Relaxed structures from a DFT study of MoCl5 adsorbed on bare Ge(100), with buckled dimers (p(2×2))

They can include metastable forms and reference structures, such as a clean host or a free molecule. Learned potentials proposed many of the starting structures, and made any amorphous part.

A slab (Cl5Ge56H16Mo, net moment 1 μB), relaxed in r2SCAN+rVV10 with the first 32 atoms held:
78
Lattice="11.3135 0 0 0 11.3135 0 0 0 31" pbc="T T F"
H 3.683 0.842 5.007
H 9.322 0.855 5
H 4.815 1.974 5.007
H 10.459 1.992 5
H 0.855 3.665 5
H 6.498 3.683 5.007
H 1.992 4.802 5
H 7.63 4.815 5.007
H 3.665 6.511 5
H 9.34 6.498 5.007
H 4.802 7.649 5
H 10.472 7.63 5.007
H 0.842 9.34 5.007
H 6.511 9.322 5
H 1.974 10.472 5.007
H 7.649 10.459 5
Ge 2.828 0 5.938
Ge 8.485 0 5.938
Ge 0 2.828 5.938
Ge 5.657 2.828 5.938
Ge 2.828 5.657 5.938
Ge 8.485 5.657 5.938
Ge 0 8.485 5.938
Ge 5.657 8.485 5.938
Ge 1.414 1.414 7.353
Ge 7.071 1.414 7.353
Ge 4.243 4.243 7.353
Ge 9.899 4.243 7.353
Ge 1.414 7.071 7.353
Ge 7.071 7.071 7.353
Ge 4.243 9.899 7.353
Ge 9.899 9.899 7.353
Ge 11.304 0.012 8.756
Ge 8.507 2.814 8.757
Ge 2.801 2.859 8.765
Ge 0.027 5.627 8.761
Ge 5.63 5.686 8.762
Ge 2.856 8.454 8.764
Ge 8.463 8.499 8.758
Ge 5.666 11.302 8.755
Ge 4.223 1.411 10.097
Ge 7.064 4.247 10.091
Ge 9.907 7.066 10.091
Ge 1.434 9.903 10.097
Ge 9.931 1.44 10.226
Ge 7.038 9.874 10.226
Ge 1.426 4.26 10.271
Ge 4.23 7.054 10.272
Ge 2.828 0 11.494
Ge 5.623 2.861 11.459
Ge 8.485 5.657 11.47
Ge 0.034 8.452 11.457
Ge 8.485 0 11.594
Ge 0.051 2.802 11.72
Ge 5.604 8.512 11.72
Ge 2.828 5.657 11.776
Ge 6.988 1.426 12.916
Ge 9.982 9.885 12.913
Ge 9.915 4.344 13.005
Ge 7.053 6.968 13.003
Ge 1.602 1.425 13.075
Ge 4.203 4.046 13.097
Ge 1.452 7.267 13.096
Ge 4.052 9.887 13.076
Ge 9.046 7.943 14.05
Ge 5.001 0.609 14.1
Ge 7.921 3.371 14.051
Ge 0.652 10.704 14.1
Ge 6.091 5.113 14.31
Ge 10.876 6.202 14.309
Ge 3.239 2.399 14.746
Ge 2.413 8.915 14.748
Mo 8.481 0.003 16.12
Cl 10.948 0.102 16.141
Cl 6.014 11.219 16.146
Cl 8.457 2.491 16.169
Cl 8.504 8.827 16.164
Cl 8.484 0.001 18.396

A slab (Cl5Ge56H16Mo, net moment 1 μB), relaxed in r2SCAN+rVV10 with the first 32 atoms held:
78
Lattice="11.3135 0 0 0 11.3135 0 0 0 31" pbc="T T F"
H 3.683 0.842 5.007
H 9.322 0.855 5
H 4.815 1.974 5.007
H 10.459 1.992 5
H 0.855 3.665 5
H 6.498 3.683 5.007
H 1.992 4.802 5
H 7.63 4.815 5.007
H 3.665 6.511 5
H 9.34 6.498 5.007
H 4.802 7.649 5
H 10.472 7.63 5.007
H 0.842 9.34 5.007
H 6.511 9.322 5
H 1.974 10.472 5.007
H 7.649 10.459 5
Ge 2.828 0 5.938
Ge 8.485 0 5.938
Ge 0 2.828 5.938
Ge 5.657 2.828 5.938
Ge 2.828 5.657 5.938
Ge 8.485 5.657 5.938
Ge 0 8.485 5.938
Ge 5.657 8.485 5.938
Ge 1.414 1.414 7.353
Ge 7.071 1.414 7.353
Ge 4.243 4.243 7.353
Ge 9.899 4.243 7.353
Ge 1.414 7.071 7.353
Ge 7.071 7.071 7.353
Ge 4.243 9.899 7.353
Ge 9.899 9.899 7.353
Ge 2.856 8.457 8.744
Ge 11.284 0.015 8.755
Ge 8.517 2.796 8.753
Ge 2.804 2.852 8.768
Ge 0.009 5.651 8.766
Ge 5.65 5.661 8.758
Ge 8.456 8.522 8.773
Ge 5.683 11.294 8.763
Ge 4.255 1.418 10.096
Ge 7.085 4.216 10.094
Ge 9.886 7.086 10.114
Ge 1.405 9.881 10.067
Ge 1.392 4.245 10.248
Ge 4.266 7.08 10.216
Ge 9.889 1.398 10.251
Ge 7.079 9.924 10.281
Ge 2.845 11.27 11.417
Ge 5.691 2.796 11.495
Ge 8.485 5.657 11.481
Ge 11.306 8.493 11.509
Ge 2.814 5.701 11.642
Ge 11.258 2.846 11.699
Ge 5.645 8.503 11.699
Ge 8.457 0.057 11.775
Ge 1.473 1.341 12.911
Ge 4.374 4.301 12.902
Ge 7.104 7.001 13.011
Ge 1.512 7.248 13.049
Ge 4.053 9.851 13.012
Ge 9.678 4.163 13.077
Ge 9.973 9.893 13.08
Ge 7.103 1.621 13.179
Ge 10.766 6.204 13.793
Ge 5.005 0.564 14.024
Ge 3.377 2.419 14.022
Ge 0.787 10.619 14.147
Ge 9.034 7.933 14.2
Ge 6.265 5.066 14.286
Ge 2.527 8.828 14.737
Ge 8.072 3.282 14.83
Cl 0.585 3.534 15.817
Mo 2.23 1.933 16.175
Cl 5.412 5.847 16.153
Cl 4.246 0.265 16.299
Cl 0.552 0.17 16.386
Cl 3.211 3.002 17.875

A slab (Ge56H16), relaxed in r2SCAN+rVV10 with the first 32 atoms held:
72
Lattice="11.3135 0 0 0 11.3135 0 0 0 27" pbc="T T F"
H 3.683 0.842 5.007
H 9.322 0.855 5
H 4.815 1.974 5.007
H 10.459 1.992 5
H 0.855 3.665 5
H 6.498 3.683 5.007
H 1.992 4.802 5
H 7.63 4.815 5.007
H 3.665 6.511 5
H 9.34 6.498 5.007
H 4.802 7.649 5
H 10.472 7.63 5.007
H 0.842 9.34 5.007
H 6.511 9.322 5
H 1.974 10.472 5.007
H 7.649 10.459 5
Ge 2.828 0 5.938
Ge 8.485 0 5.938
Ge 0 2.828 5.938
Ge 5.657 2.828 5.938
Ge 2.828 5.657 5.938
Ge 8.485 5.657 5.938
Ge 0 8.485 5.938
Ge 5.657 8.485 5.938
Ge 1.414 1.414 7.353
Ge 7.071 1.414 7.353
Ge 4.243 4.243 7.353
Ge 9.899 4.243 7.353
Ge 1.414 7.071 7.353
Ge 7.071 7.071 7.353
Ge 4.243 9.899 7.353
Ge 9.899 9.899 7.353
Ge 11.301 0.019 8.76
Ge 8.508 2.813 8.759
Ge 2.797 2.863 8.762
Ge 0.032 5.628 8.763
Ge 5.625 5.686 8.763
Ge 2.86 8.45 8.762
Ge 8.462 8.501 8.759
Ge 5.669 11.294 8.76
Ge 4.236 1.425 10.086
Ge 7.063 4.246 10.086
Ge 9.907 7.067 10.086
Ge 1.421 9.889 10.086
Ge 9.917 1.43 10.244
Ge 7.053 9.883 10.244
Ge 1.432 4.262 10.281
Ge 4.224 7.051 10.282
Ge 2.828 0 11.478
Ge 5.607 2.878 11.467
Ge 8.485 5.657 11.478
Ge 0.05 8.436 11.467
Ge 8.485 0 11.652
Ge 0.004 2.832 11.722
Ge 5.653 8.481 11.722
Ge 2.828 5.657 11.794
Ge 7.027 1.456 13.025
Ge 9.943 9.857 13.025
Ge 1.575 1.467 13.073
Ge 4.322 4.16 13.105
Ge 9.951 4.402 13.073
Ge 7.019 6.911 13.073
Ge 1.334 7.152 13.105
Ge 4.082 9.846 13.073
Ge 7.77 3.624 13.848
Ge 9.2 7.689 13.848
Ge 4.86 0.713 13.851
Ge 0.797 10.601 13.852
Ge 6.02 5.22 14.648
Ge 10.949 6.093 14.649
Ge 3.263 2.463 14.651
Ge 2.393 8.85 14.651
